Relaxed surfaces of Ni3PdSi4 (P21/m)

Miller indices refer to the conventional cell with roughly a = 5.3 Å, b = 3.3 Å, c = 11.6 Å, beta = 90.3°. A slab's termination, or an adsorbate's site, needn't be the most stable one. Unless it was free, the lattice is the bulk crystal's, which may come from another functional.

A (11-2) slab (30 Ni, 10 Pd and 40 Si atoms), relaxed in r2SCAN:
80
Lattice="6.232 0 0 2.557 12.7818 0 0 0 26.7672" pbc="T T F"
Ni 6.689 2.946 7.742
Ni 4.911 9.069 7.661
Si 4.589 2.322 7.97
Si 2.707 8.77 7.973
Si 6.812 5.139 8.072
Pd 2.85 4.043 8.22
Si 4.468 5.827 8.279
Si 4.931 11.146 8.289
Si 2.603 11.866 8.322
Ni 7.207 10.253 8.381
Pd 3.971 0.079 8.483
Si 2.122 1.655 8.466
Ni 2.195 6.636 8.558
Si 6.604 8.012 8.701
Ni 6.191 1.191 9.432
Ni 5.201 3.899 9.624
Ni 4.301 7.706 9.557
Ni 3.341 10.143 9.827
Si 3.06 3.527 10.513
Pd 1.174 5.089 10.65
Si 7.314 9.831 10.551
Ni 5.612 11.381 10.698
Si 5.03 5.907 10.803
Si 2.61 6.965 10.847
Si 4.55 0.379 10.859
Si 3.277 12.158 10.856
Pd 2.198 1.231 10.967
Ni 6.525 7.688 11.042
Si 6.576 2.814 11.086
Si 4.834 9.239 11.264
Ni 4.395 2.448 12.001
Ni 2.538 8.919 12.048
Ni 3.388 5.074 12.274
Ni 7.832 11.39 12.268
Si 1.209 4.71 13.046
Si 5.525 11.066 12.98
Pd 5.601 6.294 13.242
Ni 3.794 12.595 13.208
Si 5.156 0.584 13.398
Si 2.746 1.583 13.401
Si 3.252 7.149 13.367
Si 7.073 8.148 13.369
Pd 6.628 2.438 13.526
Ni 4.76 8.919 13.559
Si 4.788 4.022 13.721
Si 3.03 10.448 13.788
Ni 2.609 3.658 14.494
Ni 6.955 10.124 14.499
Ni 6.016 12.595 14.719
Ni 1.603 6.283 14.766
Si 3.72 12.275 15.504
Ni 5.704 1.044 15.725
Si 5.654 5.918 15.681
Pd 3.799 7.501 15.8
Si 3.387 1.767 15.92
Si 7.679 8.353 15.908
Si 5.278 9.356 15.911
Si 0.967 2.825 15.964
Pd 4.823 3.643 16.117
Ni 2.943 10.133 16.069
Si 7.473 11.683 16.216
Si 2.937 5.205 16.254
Ni 5.213 11.371 16.94
Ni 7.029 4.833 17.143
Ni 1.696 1.026 17.21
Ni 6.039 7.541 17.335
Si 5.625 0.72 18.066
Ni 3.802 2.096 18.209
Si 3.875 7.077 18.302
Pd 2.027 8.653 18.285
Si 5.951 9.648 18.445
Ni 7.579 11.261 18.386
Si 1.529 2.905 18.488
Pd 3.148 4.689 18.547
Si 3.623 10.368 18.478
Si 5.418 3.593 18.696
Si 1.408 6.41 18.797
Si 5.847 12.743 18.795
Ni 5.54 5.786 19.025
Ni 3.643 12.445 19.106
